Relaxed structures from a DFT study of interstitial Cl in amorphous In-Ga-Zn oxide (In:Ga:Zn = 1:4:1)

They can include metastable forms and reference structures, such as a clean host or a free molecule. Learned potentials proposed many of the starting structures, and made any amorphous part.

A periodic cell (ClGa48In12O102Zn12, charge -1), relaxed in r2SCAN:
175
Lattice="12.8 0 0 0 12.8 0 0 0 12.8" pbc="T T T"
O 8.477 0.05 0.102
O 7.4 4.593 0.211
O 5.386 0.13 0.278
O 0.031 3.937 0.307
Zn 11.959 5.693 0.261
O 4.832 3.883 0.396
O 2.709 5.973 0.351
O 11.055 10.792 0.403
O 8.356 9.941 0.469
O 11.684 1.303 0.633
Ga 5.342 2.007 0.584
O 9.532 2.996 0.643
Ga 1.437 10.877 0.556
In 6.908 11.475 0.678
Zn 1.697 7.605 0.934
Ga 2.644 0.841 1.162
O 10.297 5.589 1.16
Zn 1.453 4.649 1.346
Zn 8.783 1.37 1.431
O 10.768 8.4 1.38
O 7.903 6.853 1.51
Ga 4.259 8.835 1.499
O 2.832 11.823 1.489
Ga 9.761 10.006 1.681
O 6.808 2.199 1.758
In 4.248 5.401 1.755
O 0.348 6.414 1.786
O 5.636 10.06 1.845
O 5.102 7.255 1.879
Ga 7.103 4.098 1.998
O 4.068 1.648 2.056
O 1.433 1.895 2.063
Ga 10.103 4.022 2.07
Ga 9.606 7.125 2.087
Ga 12.412 1.815 2.247
O 2.541 8.883 2.166
O 0.533 11.163 2.295
Zn 6.814 8.044 2.518
O 7.169 12.121 2.676
O 11.613 3.357 2.925
O 2.655 4.436 2.878
O 8.765 8.858 2.981
O 10.061 11.33 2.968
O 8.576 4.139 3.107
O 5.698 4.613 3.087
Ga 2.153 11.529 3.207
In 5.713 0.958 3.276
O 9.447 1.24 3.27
Ga 12.386 6.976 3.365
Ga 11.843 11.467 3.351
O 12.09 0.575 3.579
Ga 6.094 10.674 3.641
O 10.55 6.592 3.675
In 2.694 2.426 3.846
O 0.111 8.666 3.791
Ga 8.554 12.507 3.998
Ga 2.007 8.696 4.129
O 6.134 8.863 4.165
O 4.96 12.027 4.197
O 2.191 0.24 4.355
O 3.179 7.291 4.404
O 2.846 10.33 4.368
Zn 8.429 2.74 4.459
Zn 12.402 4.16 4.475
Zn 2.324 5.559 4.528
O 4.684 2.381 4.65
O 7.275 1.129 4.695
O 0.399 5.906 4.674
Ga 8.812 9.416 4.726
Ga 10.911 1.198 4.868
Ga 5.273 4.265 4.891
O 7.689 10.934 4.891
O 12.635 11.176 4.99
O 1.107 3.06 5.069
O 10.505 9.802 5.269
Ga 9.942 6.716 5.436
In 4.962 7.758 5.415
O 10.157 2.742 5.487
O 5.987 5.953 5.612
Ga 12.267 9.252 5.611
Ga 0.81 12.639 5.578
O 9.733 12.739 5.615
O 3.585 4.618 5.741
O 8.469 7.804 5.686
O 6.838 3.548 5.794
In 3.742 11.598 5.867
O 1.233 8.744 6.026
O 9.18 5.183 6.14
O 12.447 1.104 6.242
O 11.448 7.428 6.214
In 6.04 1.605 6.35
Ga 7.365 5.178 6.545
O 5.29 10.264 6.471
O 11.986 4.442 6.553
Ga 0.314 2.827 6.789
Zn 10.36 11.032 6.818
O 1.845 11.712 6.803
Ga 12.665 6.205 6.85
Ga 6.993 11.032 6.888
O 4.364 0.472 6.988
Ga 10.123 3.742 7.051
O 7.294 0.018 7.215
O 3.927 8.113 7.188
Ga 9.022 0.639 7.283
O 1.675 6.267 7.276
O 8.575 10.063 7.252
Ga 2.931 4.859 7.451
Ga 2.141 8.102 7.465
Ga 8.088 8.316 7.481
O 12.004 10.009 7.534
O 8.782 2.393 7.878
O 1.734 3.41 7.884
O 6.396 7.826 7.913
Ga 0.865 10.844 8.121
Ga 5.137 9.217 8.169
O 10.264 12.473 8.208
O 11.746 2.563 8.304
O 5.822 2.257 8.414
O 7.356 5.304 8.39
O 10.169 4.768 8.647
O 9.299 7.495 8.565
Ga 4.431 1.008 8.725
O 12.369 7.07 8.664
O 1.917 9.449 8.744
O 6.374 10.557 8.676
O 3.958 5.309 8.863
Zn 5.671 6.177 8.933
In 11.026 8.621 8.976
O 0.742 12.421 9.11
In 11.782 0.65 9.208
Ga 7.454 2.295 9.291
Ga 8.853 5.856 9.36
O 2.951 1.673 9.606
Ga 11.445 3.901 9.575
Ga 1.501 3.139 9.731
O 0.276 4.644 9.917
O 4.489 8.797 9.863
O 7.755 0.593 9.994
Ga 6.688 11.751 9.985
O 4.979 12.631 10.021
Ga 0.404 6.475 10.182
O 2.091 7.137 10.417
Cl 12.409 10.253 10.39
O 8.39 11.038 10.597
O 0.338 1.936 10.67
O 7.724 3.459 10.676
Zn 1.618 0.011 10.815
In 2.556 9.176 10.808
O 5.562 5.733 10.994
O 10.133 8.684 10.958
O 10.805 0.242 11.069
O 10.712 3.347 11.148
O 2.613 3.851 11.067
In 3.468 5.763 11.101
Ga 3.669 2.389 11.177
O 9.001 5.765 11.178
Ga 9.012 12.694 11.17
O 5.465 2.343 11.41
O 7.174 8.216 11.374
Ga 5.524 8.992 11.366
Ga 8.582 9.447 11.492
O 2.809 11.18 11.467
O 5.881 10.831 11.611
Ga 6.143 4.109 11.68
O 12.296 6.939 11.689
Ga 4.38 12.119 11.733
Ga 9.057 4.008 11.933
Ga 12.114 2.59 12.126
O 2.995 0.984 12.172
Zn 7.683 6.614 12.419
O 4.059 8.688 12.44
In 11.722 8.853 12.384
O 0.64 12.283 12.46
O 1.103 9.191 12.645
Ga 11.632 12.395 12.621

A periodic cell (ClGa48In12O102Zn12, charge -1), relaxed in HSE06:
175
Lattice="12.8 0 0 0 12.8 0 0 0 12.8" pbc="T T T"
O 8.454 0.059 0.092
O 7.408 4.59 0.209
O 5.367 0.116 0.267
O 0.037 3.942 0.303
Zn 11.955 5.697 0.275
O 2.728 5.973 0.349
O 4.862 3.885 0.432
O 11.076 10.794 0.417
O 8.364 9.976 0.468
O 11.712 1.299 0.615
Ga 5.325 1.992 0.588
O 9.534 2.993 0.628
Ga 1.359 10.838 0.656
In 6.897 11.484 0.682
Zn 1.707 7.605 0.935
Ga 2.635 0.818 1.149
O 10.297 5.594 1.18
Zn 1.461 4.669 1.334
Zn 8.758 1.378 1.425
O 10.754 8.406 1.372
O 7.907 6.878 1.5
Ga 4.258 8.845 1.493
O 2.794 11.805 1.497
Ga 9.76 10.011 1.683
O 6.786 2.188 1.761
In 4.254 5.403 1.756
O 0.35 6.426 1.786
O 5.646 10.053 1.849
O 5.081 7.261 1.887
O 4.058 1.619 2.049
Ga 7.08 4.082 1.988
O 1.43 1.865 2.071
Ga 10.093 4.016 2.058
Ga 9.602 7.134 2.092
Ga 12.407 1.809 2.242
O 2.543 8.897 2.166
O 0.52 11.152 2.362
Zn 6.803 8.056 2.512
O 7.148 12.127 2.676
O 11.605 3.349 2.911
O 2.663 4.432 2.868
O 8.763 8.862 2.985
O 10.054 11.32 2.981
O 8.562 4.118 3.083
O 5.699 4.624 3.091
Ga 2.162 11.547 3.231
In 5.695 0.953 3.284
O 9.425 1.232 3.264
Ga 12.389 6.973 3.369
Ga 11.822 11.472 3.398
O 12.063 0.578 3.574
Ga 6.089 10.675 3.645
O 10.55 6.611 3.678
In 2.686 2.425 3.833
O 0.114 8.658 3.806
Ga 8.539 12.51 3.995
Ga 2.004 8.709 4.135
O 6.114 8.867 4.173
O 4.943 12.022 4.19
O 2.179 0.249 4.37
Zn 8.434 2.725 4.442
O 3.164 7.299 4.407
O 2.835 10.341 4.387
Zn 12.408 4.147 4.464
Zn 2.32 5.556 4.518
O 4.668 2.387 4.636
O 7.255 1.132 4.691
O 0.395 5.891 4.654
Ga 8.818 9.424 4.725
Ga 10.915 1.197 4.882
Ga 5.267 4.264 4.887
O 7.687 10.935 4.88
O 12.61 11.194 5.035
O 1.118 3.064 5.068
O 10.512 9.794 5.27
Ga 9.947 6.722 5.435
In 4.952 7.737 5.393
O 10.162 2.746 5.48
O 5.989 5.954 5.608
Ga 12.265 9.238 5.623
Ga 0.817 12.637 5.602
O 9.725 12.75 5.612
O 3.588 4.636 5.745
O 8.483 7.813 5.689
O 6.824 3.55 5.794
In 3.749 11.605 5.878
O 1.234 8.763 6.03
O 9.179 5.189 6.135
O 12.458 1.119 6.231
O 11.459 7.413 6.212
In 6.045 1.611 6.346
Ga 7.363 5.176 6.537
O 5.292 10.3 6.492
O 11.99 4.439 6.562
Ga 0.32 2.835 6.787
Zn 10.37 11.03 6.818
O 1.856 11.715 6.82
Ga 12.657 6.197 6.883
Ga 6.997 11.042 6.891
O 4.375 0.486 6.978
Ga 10.121 3.748 7.04
O 7.301 0.025 7.205
O 3.942 8.134 7.162
O 8.573 10.068 7.232
Ga 9.028 0.639 7.285
O 1.67 6.28 7.272
Ga 2.924 4.87 7.448
Ga 2.159 8.108 7.445
Ga 8.097 8.323 7.48
O 11.998 9.99 7.555
O 8.793 2.393 7.871
O 1.73 3.425 7.886
O 6.411 7.832 7.922
Ga 0.866 10.825 8.121
Ga 5.155 9.218 8.163
O 10.284 12.488 8.192
O 11.766 2.552 8.312
O 5.841 2.258 8.404
O 7.365 5.315 8.378
O 10.173 4.757 8.641
O 9.31 7.506 8.566
Ga 4.448 1.017 8.714
O 12.354 7.052 8.683
O 1.913 9.428 8.741
O 6.397 10.553 8.678
O 3.945 5.338 8.854
Zn 5.677 6.169 8.938
In 11.036 8.613 8.999
O 0.715 12.393 9.119
In 11.786 0.649 9.214
Ga 7.467 2.291 9.284
Ga 8.866 5.859 9.341
O 2.968 1.682 9.584
Ga 11.451 3.892 9.569
Ga 1.499 3.138 9.729
O 0.275 4.645 9.921
O 4.498 8.801 9.854
O 7.786 0.593 9.977
Ga 6.712 11.756 9.973
O 5.023 12.657 10.007
Ga 0.402 6.475 10.2
Cl 12.434 10.216 10.401
O 2.083 7.143 10.46
O 8.403 11.043 10.596
O 0.341 1.94 10.668
O 7.709 3.439 10.683
In 2.569 9.184 10.803
Zn 1.623 12.745 10.818
O 5.54 5.708 10.993
O 10.132 8.705 10.962
O 10.811 0.223 11.066
O 10.717 3.345 11.141
O 2.622 3.846 11.054
In 3.46 5.755 11.09
Ga 3.655 2.371 11.166
O 8.993 5.747 11.158
Ga 9.017 12.694 11.176
O 5.44 2.35 11.436
O 7.174 8.229 11.391
Ga 5.528 9.007 11.355
O 2.852 11.191 11.355
Ga 8.578 9.46 11.498
O 5.902 10.838 11.599
Ga 6.137 4.103 11.698
O 12.28 6.941 11.693
Ga 4.4 12.114 11.694
Ga 9.05 3.993 11.916
Ga 12.124 2.6 12.12
O 2.98 0.98 12.165
Zn 7.704 6.612 12.414
O 4.067 8.72 12.435
In 11.712 8.849 12.386
O 0.653 12.236 12.48
Ga 11.648 12.39 12.612
O 1.092 9.193 12.664

A periodic cell (Ga48In12O102Zn12), relaxed in r2SCAN:
174
Lattice="12.8 0 0 0 12.8 0 0 0 12.8" pbc="T T T"
O 8.53 0.033 0.092
O 7.458 4.588 0.181
O 5.462 0.116 0.274
O 0.033 3.963 0.283
Zn 11.951 5.716 0.259
O 2.704 5.981 0.326
O 11.096 10.755 0.336
O 4.889 3.927 0.365
O 8.457 9.908 0.366
O 11.777 1.272 0.63
Ga 5.381 2.009 0.553
O 9.59 2.974 0.622
Ga 1.684 10.716 0.58
In 6.992 11.441 0.643
Zn 1.713 7.64 0.859
Ga 2.67 0.852 1.174
O 10.302 5.594 1.18
Zn 1.454 4.659 1.327
O 10.788 8.369 1.318
Ga 4.335 8.856 1.329
Zn 8.807 1.36 1.417
O 7.878 6.884 1.464
O 2.567 9.229 1.645
Ga 9.815 9.993 1.637
O 2.904 11.891 1.58
O 6.843 2.194 1.73
In 4.251 5.402 1.734
O 0.377 6.486 1.768
O 5.742 10.004 1.785
O 4.108 1.703 2.006
Ga 7.115 4.09 1.966
O 4.98 7.293 2.024
O 1.462 1.892 2.106
Ga 10.12 4.007 2.058
Ga 9.59 7.14 2.07
Ga 12.438 1.788 2.269
O 0.567 11.097 2.325
Zn 6.779 8.043 2.5
O 7.192 12.093 2.654
O 11.633 3.346 2.909
O 2.646 4.452 2.864
O 8.787 8.855 2.947
O 10.118 11.287 2.949
O 8.587 4.129 3.083
O 5.709 4.609 3.051
In 5.709 0.933 3.229
Ga 2.165 11.489 3.22
O 9.466 1.214 3.26
Ga 12.394 6.994 3.351
Ga 11.892 11.435 3.364
O 12.117 0.548 3.602
Ga 6.102 10.665 3.609
O 10.559 6.639 3.672
In 2.693 2.432 3.867
O 0.115 8.652 3.922
Ga 8.554 12.501 3.99
O 4.925 11.995 4.124
O 6.156 8.867 4.173
O 2.209 0.168 4.443
Zn 8.436 2.716 4.421
O 3.09 7.346 4.396
O 2.816 10.265 4.405
Zn 12.386 4.135 4.48
Zn 2.309 5.565 4.5
O 4.682 2.358 4.621
Ga 1.893 8.703 4.559
O 7.263 1.117 4.662
O 0.367 5.911 4.69
Ga 8.781 9.403 4.697
Ga 5.265 4.251 4.843
Ga 10.923 1.169 4.876
O 7.693 10.937 4.882
O 1.09 3.042 5.073
O 12.608 11.136 5.058
O 10.444 9.8 5.336
Ga 9.925 6.716 5.42
In 4.927 7.773 5.394
O 10.166 2.727 5.466
O 5.938 5.954 5.576
Ga 0.803 12.587 5.638
O 9.724 12.733 5.617
O 3.565 4.588 5.684
O 8.451 7.794 5.669
Ga 12.166 9.255 5.687
O 6.827 3.549 5.755
In 3.719 11.632 5.84
O 9.159 5.18 6.102
O 12.449 1.069 6.271
In 6.043 1.611 6.327
O 11.39 7.417 6.306
O 1.107 8.759 6.279
O 5.29 10.317 6.428
Ga 7.336 5.188 6.494
O 11.976 4.411 6.551
Ga 0.31 2.796 6.8
Ga 12.681 6.165 6.796
Zn 10.282 11.043 6.878
Ga 6.996 11.054 6.868
O 1.821 11.702 6.93
O 4.367 0.473 6.967
Ga 10.091 3.754 7.011
O 3.802 8.263 7.123
O 7.303 0.037 7.21
O 1.698 6.213 7.221
Ga 9.03 0.671 7.275
O 8.542 10.046 7.27
Ga 2.945 4.795 7.415
Ga 8.041 8.301 7.461
Ga 2.088 8.002 7.671
O 11.922 10.019 7.672
O 8.777 2.424 7.849
O 6.317 7.83 7.786
O 1.75 3.368 7.878
Ga 5.114 9.27 8.083
Ga 0.832 10.759 8.18
O 10.257 12.51 8.22
O 11.81 2.513 8.333
O 7.334 5.306 8.34
O 5.819 2.245 8.402
O 10.179 4.761 8.619
O 12.464 7.022 8.64
O 9.213 7.472 8.597
Ga 4.444 0.977 8.711
O 6.365 10.578 8.653
O 3.969 5.297 8.808
In 11.018 8.47 8.801
Zn 5.658 6.185 8.877
O 1.725 9.337 8.936
In 11.813 0.608 9.242
Ga 7.454 2.308 9.274
Ga 8.818 5.789 9.348
O 0.55 12.059 9.443
O 2.938 1.595 9.59
Ga 11.446 3.874 9.551
Ga 1.509 3.097 9.729
O 4.534 8.806 9.776
O 0.283 4.592 9.928
O 7.784 0.63 10.003
Ga 6.726 11.776 9.954
O 4.997 12.621 10.029
Ga 0.434 6.416 10.198
O 2.141 7.055 10.355
O 8.436 11.084 10.522
O 7.751 3.509 10.624
O 0.385 1.876 10.696
O 10.433 9.053 10.738
In 2.675 9.087 10.84
O 5.607 5.744 10.943
Zn 1.643 12.747 10.916
O 2.658 3.807 11.036
O 10.871 0.187 11.097
Ga 3.693 2.328 11.14
O 10.722 3.296 11.12
In 3.519 5.715 11.1
O 9.074 5.766 11.16
O 7.364 8.226 11.207
Ga 5.684 8.972 11.21
Ga 9.066 12.714 11.158
O 5.49 2.347 11.398
Ga 8.737 9.501 11.369
O 12.229 6.916 11.628
O 5.959 10.803 11.578
O 2.932 11.058 11.627
Ga 6.178 4.125 11.656
Ga 4.455 12.088 11.757
Ga 9.089 3.995 11.921
Ga 12.134 2.582 12.123
O 3.029 0.943 12.17
O 4.285 8.473 12.3
In 11.779 8.871 12.335
Zn 7.755 6.638 12.371
O 1.051 9.168 12.365
O 0.742 12.134 12.536
Ga 11.751 12.354 12.637
